Relaxed surfaces of GeSc8Te12 (P-3m1)

Miller indices refer to the conventional cell with roughly a = 8.2 Å, c = 10.2 Å. A slab's termination, or an adsorbate's site, needn't be the most stable one. Unless it was free, the lattice is the bulk crystal's, which may come from another functional.

A (01-12) slab (3 Ge, 24 Sc and 36 Te atoms), relaxed in r2SCAN+rVV10 with the first 25 atoms held:
63
Lattice="8.2165 0 0 0 17.6137 0 0 0 28.8587" pbc="T T F"
Te 2.05 6.817 12.354
Te 6.166 6.817 12.354
Sc 2.078 15.564 12.416
Sc 6.138 15.564 12.416
Sc 4.108 4.89 12.941
Sc 0 4.882 12.999
Te 0 13.666 13.023
Te 4.108 13.674 13.02
Te 2.054 2.875 13.739
Te 6.162 2.875 13.739
Sc 0 0.859 14.537
Sc 4.108 0.867 14.479
Te 0 9.689 14.458
Te 4.108 9.697 14.455
Sc 2.03 7.799 15.062
Sc 6.187 7.799 15.062
Te 2.058 16.546 15.124
Te 6.159 16.546 15.124
Te 0 5.749 15.835
Te 4.108 5.749 15.835
Ge 0 14.556 15.835
Te 2.058 12.567 16.547
Te 6.159 12.567 16.547
Sc 2.03 3.7 16.609
Sc 6.187 3.7 16.609
Te 2.227 0.652 7.869
Te 5.989 0.652 7.869
Ge 0 2.363 8.22
Sc 0 16.87 9.016
Sc 4.108 16.574 9.147
Te 1.968 14.619 9.461
Te 6.249 14.619 9.461
Te 4.108 3.834 10.244
Te 0 4.167 10.292
Te 2.122 10.744 10.408
Te 6.095 10.744 10.408
Sc 4.108 12.754 10.401
Sc 0 12.627 10.483
Sc 1.949 1.994 10.607
Sc 6.268 1.994 10.607
Te 0 0.012 11.718
Te 4.108 0.06 11.695
Ge 4.108 9.233 11.673
Te 0 1.812 17.198
Te 4.108 1.826 17.153
Sc 0 10.656 17.163
Sc 4.108 10.699 17.232
Te 2.068 8.611 17.868
Te 6.148 8.611 17.868
Te 0 15.42 18.589
Sc 4.108 6.528 18.797
Sc 0 6.553 18.791
Sc 2.088 13.597 19.158
Sc 6.128 13.597 19.158
Te 2.046 4.685 19.312
Te 6.171 4.685 19.312
Te 4.108 15.442 19.3
Te 4.108 11.547 20.124
Te 0 11.602 20.152
Sc 2.048 9.486 20.532
Sc 6.168 9.486 20.532
Te 0 7.747 21.426
Te 4.108 7.746 21.421

A (01-11) slab (2 Ge, 16 Sc and 24 Te atoms), relaxed in r2SCAN+rVV10 with the first 21 atoms held:
42
Lattice="8.2165 0 0 -4.1083 12.5834 0 0 0 23.8311" pbc="T T F"
Sc 4.108 4.178 10.35
Te 2.054 2.012 10.431
Te 6.162 2.012 10.431
Sc 0 4.151 10.402
Te 2.05 6.191 10.439
Te 6.166 6.191 10.439
Ge 4.108 8.304 10.431
Te -2.05 10.417 10.423
Te 2.05 10.417 10.423
Sc 4.108 12.429 10.512
Sc 0 12.456 10.46
Sc 2.03 6.214 13.319
Sc 6.187 6.214 13.319
Sc 2.03 1.834 13.412
Sc 6.187 1.834 13.412
Te 0 4.024 13.365
Te 4.108 4.024 13.365
Te 0 8.198 13.38
Te 4.108 8.206 13.379
Te 0 12.425 13.352
Te 4.108 12.433 13.351
Te 0 8.664 6.858
Te 4.108 12.566 7.339
Te 4.108 0.032 7.404
Te 0 4.093 7.471
Te 4.108 4.075 7.454
Te 4.108 8.441 7.548
Sc 2.037 2.137 7.649
Sc 6.179 2.137 7.649
Sc -2.018 10.358 7.618
Sc 2.018 10.358 7.618
Sc 0 3.891 16.124
Sc 4.108 3.89 16.136
Sc 4.108 8.177 16.123
Ge 0 11.763 16.132
Sc 0 8.123 16.153
Te 2.066 1.936 16.366
Te 6.15 1.936 16.366
Te 2.073 6.015 16.462
Te 6.143 6.015 16.462
Te -2.012 9.999 16.832
Te 2.012 9.999 16.832

A (03-32) slab (5 Ge, 40 Sc and 60 Te atoms), relaxed in r2SCAN+rVV10 with the first 42 atoms held:
105
Lattice="8.2165 0 0 0 34.233 0 0 0 26.4166" pbc="T T F"
Sc 2.03 10.231 11.435
Sc 6.187 10.231 11.435
Te 2.058 27.43 11.41
Te 6.159 27.43 11.41
Te 0 12.397 11.764
Te 4.108 12.397 11.764
Ge 0 29.514 11.764
Sc 2.03 14.563 12.094
Sc 6.187 14.563 12.094
Te 2.058 31.597 12.119
Te 6.159 31.597 12.119
Te 0 16.507 12.494
Te 4.108 16.515 12.495
Sc 4.108 33.6 12.505
Sc 0 33.564 12.552
Te 2.054 1.479 12.843
Te 6.162 1.479 12.843
Sc 4.108 3.627 13.134
Sc 0 3.592 13.181
Te 0 20.676 13.191
Te 4.108 20.685 13.192
Te 2.05 5.594 13.568
Te 6.166 5.594 13.568
Sc 2.078 22.629 13.592
Sc 6.138 22.629 13.592
Ge 4.108 7.678 13.922
Te 0 24.794 13.922
Te 4.108 24.794 13.922
Te 2.05 9.761 14.276
Te 6.166 9.761 14.276
Sc 2.078 26.96 14.251
Sc 6.138 26.96 14.251
Sc 4.108 11.728 14.709
Sc 0 11.764 14.662
Te 0 28.912 14.652
Te 4.108 28.904 14.651
Te 2.054 13.876 15
Te 6.162 13.876 15
Sc 0 16.024 15.292
Sc 4.108 15.989 15.339
Te 0 33.082 15.349
Te 4.108 33.073 15.348
Te 2.031 7.578 6.824
Te 6.186 7.578 6.824
Ge 0 6.31 8.111
Sc 4.108 8.977 8.164
Sc 0 9.153 8.165
Te 4.108 30.498 8.285
Te 2.093 11.173 8.409
Te 6.124 11.173 8.409
Te 0 30.14 8.911
Sc 0 13.123 9.085
Sc 4.108 13.149 9.082
Te 2.059 15.106 9.213
Te 6.157 15.106 9.213
Sc 2.077 32.009 9.344
Sc 6.14 32.009 9.344
Te 0 0 9.452
Te 4.108 0.027 9.52
Te 2.103 19.567 9.48
Te 6.113 19.567 9.48
Ge 4.108 17.701 9.885
Sc 2.062 2.037 10.112
Sc 6.155 2.037 10.112
Te 0 3.963 10.308
Te 4.108 4.006 10.254
Sc 0 21.214 10.519
Sc 4.108 21.292 10.483
Te 2.032 23.419 10.545
Te 6.185 23.419 10.545
Te 0 8.308 10.886
Te 4.108 8.308 10.871
Sc 0 25.438 11.223
Sc 4.108 25.392 11.22
Sc 2.07 0.796 15.558
Sc 6.146 0.796 15.558
Te 2.061 18.019 15.666
Te 6.156 18.019 15.666
Te 0 2.841 16.131
Te 4.108 2.891 16.199
Sc 2.025 5.116 16.33
Sc 6.191 5.116 16.33
Te 2.039 22.207 16.507
Te 6.177 22.207 16.507
Ge 0 19.946 16.552
Sc 0 24.219 16.647
Sc 4.108 24.21 16.644
Te 4.108 7.017 16.706
Te 2.058 26.203 17.248
Te 6.159 26.203 17.248
Te 0 6.616 17.409
Sc 0 28.519 17.481
Sc 4.108 28.522 17.451
Te 0 11.283 17.552
Te 4.108 11.307 17.575
Sc 2.03 13.242 17.708
Sc 6.186 13.242 17.708
Te 4.108 15.264 18.335
Te 0 15.321 18.366
Sc 2.135 17.49 18.43
Sc 6.081 17.49 18.43
Te 2.051 30.08 18.366
Te 6.165 30.08 18.366
Te 0 19.286 19.166
Te 4.108 19.104 19.431

A (02-21) slab (4 Ge, 32 Sc and 48 Te atoms), relaxed in r2SCAN+rVV10 with the first 33 atoms held:
84
Lattice="8.2165 0 0 -4.1083 21.9422 0 0 0 27.8113" pbc="T T F"
Sc 2.03 10.002 11.958
Sc 6.187 10.002 11.958
Sc 0 21.027 11.954
Sc 4.108 20.987 11.997
Te 2.054 1.154 12.498
Te 6.162 1.154 12.498
Te 0 12.125 12.498
Te 4.108 12.125 12.498
Sc 0 3.223 13.043
Sc 4.108 3.263 12.999
Sc -2.03 14.248 13.039
Sc 2.03 14.248 13.039
Te 2.05 5.178 13.624
Te 6.166 5.178 13.624
Te 0 16.143 13.628
Te 4.108 16.151 13.63
Ge 4.108 7.216 14.181
Te 2.05 9.255 14.738
Te 6.166 9.255 14.738
Te 0 20.224 14.732
Te 4.108 20.232 14.734
Sc 2.03 0.185 15.323
Sc 6.187 0.185 15.323
Sc 0 11.21 15.32
Sc 4.108 11.17 15.363
Te 0 2.308 15.864
Te 4.108 2.308 15.864
Te -2.054 13.279 15.864
Te 2.054 13.279 15.864
Sc 2.03 4.43 16.405
Sc 6.187 4.43 16.405
Sc 4.108 15.348 16.408
Sc 0 15.388 16.365
Te 2.049 7.384 7.464
Te 6.167 7.384 7.464
Te 0 18.388 7.529
Ge 0 5.637 7.749
Te 4.108 18.125 7.836
Sc 0 8.901 8.737
Sc -1.983 19.854 8.723
Sc 1.983 19.854 8.723
Sc 4.108 8.914 8.772
Te 0 0.069 9
Te 4.108 0.115 9.043
Te -2.061 11.036 8.999
Te 2.061 11.036 8.999
Sc 2.047 2.049 9.863
Sc 6.169 2.049 9.863
Sc 0 12.965 9.851
Sc 4.108 12.974 9.858
Te 0 4.042 10.187
Te 4.108 3.982 10.169
Te -2.063 14.944 10.159
Te 2.063 14.944 10.159
Ge 4.108 17.222 10.392
Te 0 8.082 11.392
Te 4.108 8.061 11.39
Te -2.045 19.037 11.418
Te 2.045 19.037 11.418
Te 0 6.322 16.942
Te -2.062 17.332 16.949
Te 2.062 17.332 16.949
Te 4.108 6.327 16.963
Ge 0 19.16 18
Te 0 10.418 18.143
Te 4.108 10.44 18.169
Te -2.039 21.434 18.201
Te 2.039 21.434 18.201
Sc 0 1.471 18.519
Sc 4.108 1.48 18.523
Sc -2.029 12.342 18.497
Sc 2.029 12.342 18.497
Te 2.051 3.399 19.327
Te 6.166 3.399 19.327
Te 4.108 14.307 19.309
Te 0 14.365 19.345
Sc -2.128 16.516 19.647
Sc 2.128 16.516 19.647
Sc 0 5.7 19.706
Sc 4.108 5.694 19.759
Te 0 18.242 20.544
Te 2.055 7.164 20.771
Te 6.162 7.164 20.771
Te 4.108 18.009 20.806

A (03-32) slab (5 Ge, 40 Sc and 60 Te atoms), relaxed in r2SCAN+rVV10:
105
Lattice="8.2165 0 0 0 34.233 0 0 0 25.6862" pbc="T T F"
Te 2.073 1.648 7.228
Te 4.092 20.947 7.379
Te 8.204 20.812 7.575
Te 6.149 5.155 7.823
Sc 0.261 3.602 8.108
Sc 3.806 3.642 8.092
Te 2.016 5.749 8.126
Te 2.156 10.096 8.422
Te 6.192 10.085 8.441
Sc 2.127 22.575 8.369
Sc 6.063 22.575 8.372
Te 4.099 24.796 8.447
Te 8.192 24.732 8.454
Ge 4.157 8.272 8.764
Sc 2.011 26.764 9.143
Te 4.085 28.719 9.134
Te 8.195 28.743 9.105
Sc 6.164 26.771 9.171
Sc 0.052 11.729 9.534
Sc 4.172 11.789 9.461
Te 2.082 13.912 9.46
Te 6.231 13.92 9.465
Te 8.105 33.224 9.615
Te 4.082 33.106 9.906
Sc 1.977 0.687 10.133
Sc 0.052 15.943 10.135
Sc 4.139 15.915 10.133
Te 2.087 17.928 10.247
Te 6.206 17.91 10.246
Ge 8.202 20.157 10.189
Sc 6.155 0.608 10.595
Te 4.105 2.937 10.774
Te 8.18 2.921 10.799
Sc 6.19 5.159 10.817
Sc 2.002 5.2 10.994
Te 2.044 22.089 11.143
Te 6.153 22.078 11.139
Te 4.126 7.123 11.345
Te 8.164 7.113 11.357
Sc 4.087 24.116 11.398
Sc 8.202 24.091 11.484
Te 2.045 26.211 11.886
Te 6.133 26.206 11.945
Sc 8.207 28.407 11.938
Sc 4.073 28.444 11.968
Te 0.045 11.261 12.227
Te 4.154 11.257 12.187
Te 6.146 30.408 12.287
Sc 2.122 13.222 12.498
Sc 6.184 13.224 12.496
Te 2.015 30.33 12.576
Te 0.046 15.355 12.843
Te 4.153 15.355 12.843
Ge 3.974 32.472 12.843
Te 2.015 0.381 13.11
Sc 2.122 17.488 13.189
Sc 6.184 17.487 13.191
Te 6.146 0.303 13.399
Te 0.045 19.449 13.46
Te 4.154 19.453 13.499
Sc 4.073 2.266 13.718
Sc 8.207 2.303 13.748
Te 6.133 4.505 13.741
Te 2.045 4.5 13.801
Sc 8.202 6.62 14.202
Sc 4.087 6.595 14.288
Te 4.126 23.587 14.342
Te 8.164 23.598 14.33
Te 2.044 8.621 14.543
Te 6.153 8.633 14.547
Sc 2.002 25.51 14.693
Sc 6.19 25.551 14.869
Te 4.105 27.773 14.912
Te 8.18 27.789 14.887
Sc 6.155 30.103 15.092
Te 2.087 12.782 15.439
Te 6.206 12.8 15.441
Ge 8.202 10.553 15.497
Sc 0.052 14.767 15.551
Sc 4.139 14.795 15.554
Sc 1.977 30.023 15.553
Te 4.082 31.837 15.78
Te 8.105 31.719 16.071
Te 2.082 16.799 16.226
Te 6.231 16.791 16.221
Sc 4.172 18.922 16.225
Sc 0.052 18.982 16.152
Sc 2.011 3.946 16.543
Sc 6.164 3.939 16.516
Te 4.085 1.991 16.552
Te 8.195 1.967 16.581
Ge 4.157 22.439 16.923
Te 4.099 5.915 17.239
Te 8.192 5.978 17.232
Te 6.192 20.625 17.245
Sc 2.127 8.135 17.318
Sc 6.063 8.136 17.314
Te 2.156 20.614 17.264
Te 2.016 24.961 17.56
Sc 0.261 27.108 17.578
Sc 3.806 27.068 17.595
Te 6.149 25.555 17.863
Te 8.204 9.899 18.111
Te 4.092 9.763 18.308
Te 2.073 29.063 18.458

A (01-13) slab (4 Ge, 32 Sc and 48 Te atoms), relaxed in r2SCAN+rVV10 with the first 49 atoms held:
84
Lattice="8.2165 0 0 -4.1083 23.7363 0 0 0 30.9567" pbc="T T F"
Sc 0 18.694 11.703
Te 0 0 12.117
Te 4.108 0 12.117
Sc 4.108 5.042 12.531
Sc 0 5.045 12.589
Te -2.058 16.9 12.62
Te 2.058 16.9 12.62
Te 0 10.034 13.176
Te 4.108 10.041 13.172
Sc -2.03 21.856 13.24
Sc 2.03 21.856 13.24
Te 2.054 3.2 13.672
Te 6.162 3.2 13.672
Ge 0 15.068 13.672
Sc 2.03 8.28 14.105
Sc 6.187 8.28 14.105
Te 0 20.102 14.168
Te 4.108 20.094 14.173
Te -2.058 13.235 14.724
Te 2.058 13.235 14.724
Sc 0 1.357 14.814
Sc 4.108 1.355 14.755
Te 0 6.4 15.228
Te 4.108 6.4 15.228
Sc 0 11.442 15.642
Sc 4.108 11.444 15.701
Te -2.05 23.3 15.732
Te 2.05 23.3 15.732
Te 0 16.441 16.283
Te 4.108 16.434 16.288
Sc 2.03 4.519 16.351
Sc 6.187 4.519 16.351
Te 2.054 9.599 16.784
Te 6.162 9.599 16.784
Ge 4.108 21.467 16.784
Sc -2.078 14.68 17.216
Sc 2.078 14.68 17.216
Te 0 2.765 17.28
Te 4.108 2.758 17.284
Te -2.05 19.635 17.836
Te 2.05 19.635 17.836
Sc 0 7.754 17.867
Sc 4.108 7.757 17.926
Te 0 12.799 18.339
Te 4.108 12.799 18.339
Te 2.05 5.963 18.843
Te 6.166 5.963 18.843
Sc 0 17.844 18.812
Sc 4.108 17.841 18.753
Ge 0 1.752 8.345
Te -1.894 23.704 8.263
Te 1.894 23.704 8.263
Sc 4.108 22.492 9.613
Sc 0 22.244 9.786
Te 4.108 3.545 10.061
Te 0 3.898 10.053
Te -2.133 20.366 10.463
Te 2.133 20.366 10.463
Sc 1.943 1.786 10.732
Sc 6.274 1.786 10.732
Ge 4.108 8.46 10.982
Te 2.014 6.86 11.526
Te 6.202 6.86 11.526
Sc 4.108 18.597 11.86
Te 4.108 22.808 19.343
Sc 2.047 10.922 19.556
Sc 6.17 10.922 19.556
Te -2.051 15.964 19.836
Te 2.051 15.964 19.836
Te 0 22.947 20.031
Sc -2.022 21.109 20.22
Sc 2.022 21.109 20.22
Te 0 9.16 20.36
Te 4.108 9.178 20.384
Sc 0 14.104 21.115
Sc 4.108 14.121 21.108
Te 0 19.243 21.503
Te 4.108 19.316 21.542
Te -2.058 12.391 21.996
Te 2.058 12.391 21.996
Sc -2.061 17.306 22.297
Sc 2.061 17.306 22.297
Te 0 15.758 23.488
Te 4.108 15.756 23.493

A (12-32) slab (5 Ge, 40 Sc and 60 Te atoms), relaxed in r2SCAN+rVV10 with the first 55 atoms held:
105
Lattice="13.237 0 0 3.0366 19.1972 0 0 0 29.606" pbc="T T F"
Te 1.275 1.557 11.816
Te 9.412 11.155 11.816
Te 5.248 2.786 12.219
Sc 11.841 2.775 12.238
Sc 6.7 12.331 12.243
Te 13.379 12.384 12.226
Sc 2.697 4.081 12.541
Te 9.266 4.039 12.605
Te 4.161 13.642 12.6
Sc 10.864 13.654 12.569
Ge 6.619 5.275 13.01
Te 13.237 5.275 13.01
Te 8.137 14.874 13.01
Te 3.971 6.511 13.415
Te 12.113 16.105 13.42
Sc 10.54 6.469 13.479
Sc 5.41 16.094 13.451
Sc 1.396 7.775 13.783
Te 7.989 7.765 13.801
Te 2.894 17.363 13.794
Sc 9.574 17.416 13.777
Te 11.962 8.994 14.204
Te 6.862 18.592 14.204
Sc 1.113 0.571 14.63
Te 7.793 0.624 14.613
Te 2.698 10.222 14.607
Sc 9.291 10.212 14.625
Sc 13.384 11.518 14.929
Sc 5.277 1.894 14.957
Te 11.811 1.882 14.988
Te 6.716 11.476 14.992
Te 2.55 3.113 15.398
Ge 4.068 12.712 15.398
Te 10.687 12.712 15.398
Te 6.526 4.345 15.808
Sc 13.06 4.333 15.838
Te 14.658 13.948 15.803
Sc 7.99 13.906 15.867
Te 10.544 5.603 16.182
Sc 3.987 5.656 16.165
Te 5.438 15.202 16.189
Sc 12.083 15.212 16.17
Te 1.275 6.832 16.592
Te 9.412 16.43 16.592
Sc 11.8 8.008 17.018
Te 5.243 8.061 17.001
Sc 6.741 17.649 17.013
Te 13.385 17.659 16.995
Sc 2.727 9.33 17.345
Sc 10.834 18.955 17.317
Te 9.261 9.319 17.376
Te 4.166 18.913 17.38
Te 5.1 0.952 17.786
Ge 11.719 0.952 17.786
Te 13.237 10.55 17.786
Te 7.605 16.372 7.431
Sc 5.698 18.169 8.182
Te 16.211 19.186 8.16
Te 8.39 2.609 8.46
Te 3.96 1.355 8.618
Sc 10.796 1.464 8.96
Sc 1.397 2.452 9.187
Te 12.065 3.913 9.357
Te 2.612 4.968 9.788
Te 10.532 14.444 9.797
Sc 9.227 4.835 9.922
Sc 8.217 16.111 10.108
Te 6.767 6.175 10.248
Sc 13.413 6.283 10.421
Te 10.681 7.494 10.481
Ge 11.736 16.655 10.718
Te 5.485 16.97 10.694
Te 5.744 10.239 10.755
Te 1.381 8.74 11.011
Te 9.639 18.407 10.971
Sc 7.936 8.616 11.126
Sc 2.976 18.428 11.12
Sc 3.873 0.376 11.363
Te 10.565 0.307 11.466
Sc 12.097 9.903 11.583
Sc 2.461 2.204 18.007
Sc 10.533 11.754 18.269
Te 3.972 11.859 18.258
Sc 6.586 3.456 18.42
Sc 14.553 12.87 18.55
Te 8.967 1.925 18.64
Te 7.987 12.961 18.568
Te 13.176 3.387 18.667
Te 12.038 14.331 18.906
Te 3.831 4.572 19.101
Sc 1.128 5.914 19.191
Sc 5.162 7.19 19.633
Sc 9.204 15.273 19.576
Te 7.047 16.953 19.702
Te 11.887 7.18 19.835
Te 7.562 5.715 19.922
Ge 8.561 8.27 19.947
Te 2.465 8.191 20.322
Sc 13.18 9.678 20.426
Sc 3.715 10.635 20.686
Te 10.607 10.745 21.014
Te 6.241 9.424 21.069
Sc 11.874 13.173 21.43
Te 14.601 12.127 21.486
Te 9.987 14.929 22.236

A (12-31) slab (4 Ge, 32 Sc and 48 Te atoms), relaxed in r2SCAN+rVV10 with the first 42 atoms held:
84
Lattice="13.237 0 0 -0.4865 17.607 0 0 0 26.6492" pbc="T T F"
Sc 5.247 2.876 11.347
Sc 11.637 11.714 11.317
Te 5.243 0.038 11.374
Sc 11.8 0.071 11.42
Te 11.816 2.95 11.367
Te 5.1 5.892 11.368
Te 11.621 8.835 11.369
Sc 4.954 8.908 11.389
Te 4.958 11.747 11.362
Te 11.475 14.696 11.368
Te 1.275 0.035 12.67
Sc 1.154 2.999 12.683
Te 7.799 2.978 12.678
Te 1.124 5.891 12.666
Sc 7.827 5.858 12.665
Ge 1.032 8.839 12.67
Te 7.65 8.839 12.67
Te 0.939 11.787 12.673
Sc 7.473 11.82 12.675
Sc 0.91 14.679 12.657
Te 7.502 14.699 12.661
Sc 3.987 0 13.92
Te 10.544 0.033 13.965
Te 3.825 2.981 13.972
Te 10.343 5.93 13.978
Sc 3.663 5.963 14.023
Te 3.679 8.842 13.97
Sc 10.347 8.769 13.951
Te 10.2 11.785 13.972
Te 3.485 14.728 13.973
Sc 10.054 14.801 13.992
Te 6.526 0.072 15.277
Sc 13.06 0.105 15.279
Sc 6.496 2.964 15.26
Te 13.089 2.985 15.265
Te 6.375 5.928 15.273
Sc 6.254 8.891 15.286
Te 12.899 8.87 15.282
Sc -0.31 11.75 15.268
Te 6.225 11.783 15.27
Ge 6.132 14.731 15.273
Te 12.751 14.731 15.273
Te 4.069 11.338 6.986
Te 3.643 0.215 7.307
Te 3.825 5.808 7.316
Sc 4.004 8.706 7.747
Sc 4.071 2.964 7.872
Ge 3.745 15.063 7.872
Te 6.435 14.53 8.473
Te 6.657 3.001 8.742
Te 6.606 8.763 8.695
Sc 6.127 11.727 8.835
Sc 6.377 5.831 8.908
Te 9.207 17.502 9.585
Te 1.855 14.883 9.837
Te 9.024 11.766 9.909
Sc 2.852 0.042 10.02
Te 9.046 5.923 9.982
Te 2.36 8.708 9.96
Te 2.404 2.955 10.073
Sc 2.631 5.861 10.115
Sc 8.706 14.739 10.201
Sc 8.996 8.762 10.262
Ge 9.364 2.566 10.38
Sc 2.421 3.046 16.37
Sc 8.895 5.875 16.452
Te 9.035 8.83 16.518
Te 8.756 14.648 16.528
Sc 2.26 14.655 16.496
Te 9.106 3.046 16.552
Te 2.408 5.875 16.635
Te 2.446 0.073 16.707
Sc 8.62 11.832 16.694
Te 1.692 12.029 17.105
Sc 5.047 6.016 17.711
Sc 5.33 0.045 17.814
Te 4.753 14.835 17.834
Te 4.878 3.059 17.909
Te 4.862 8.846 17.862
Sc 7.515 3.078 18.811
Sc 7.45 8.836 18.803
Te 7.665 5.96 19.251
Te 8.124 11.407 19.377
Te 7.334 0.518 19.688

A (10-10) slab (2 Ge, 16 Sc and 24 Te atoms), relaxed in r2SCAN+rVV10 with the first 21 atoms held:
42
Lattice="8.2165 0 0 0 10.3782 0 0 0 30.3196" pbc="T T F"
Te 2.05 3.442 12.189
Te 6.166 3.442 12.189
Sc 2.03 8.546 12.178
Sc 6.187 8.546 12.178
Te 0 0 13.378
Te 4.108 0 13.378
Ge 4.108 5.189 13.378
Sc 2.03 1.833 14.578
Sc 6.187 1.833 14.578
Te 2.05 6.937 14.566
Te 6.166 6.937 14.566
Te 0 3.434 15.749
Sc 0 8.598 15.749
Te 4.108 3.442 15.754
Sc 4.108 8.546 15.778
Te 2.054 0 16.935
Te 6.162 0 16.935
Sc 0 1.833 18.093
Sc 4.108 1.781 18.121
Te 0 6.937 18.117
Te 4.108 6.944 18.121
Te 2.056 7.556 7.123
Te 6.16 7.556 7.123
Sc 0 8.53 8.632
Sc 4.108 8.54 8.598
Te 2.056 0.16 9.786
Te 6.161 0.16 9.786
Te 4.108 6.948 11.014
Te 0 6.964 11.013
Sc 0 1.671 11.171
Sc 4.108 1.691 11.173
Sc 2.037 8.649 19.095
Sc 6.18 8.649 19.095
Te 2.075 3.541 19.308
Te 6.142 3.541 19.308
Te 4.108 10.194 20.512
Te 0 10.252 20.556
Ge 0 4.542 20.847
Sc 2.152 1.759 21.528
Sc 6.064 1.759 21.528
Te 0 2.991 23.008
Te 4.108 2.742 23.173
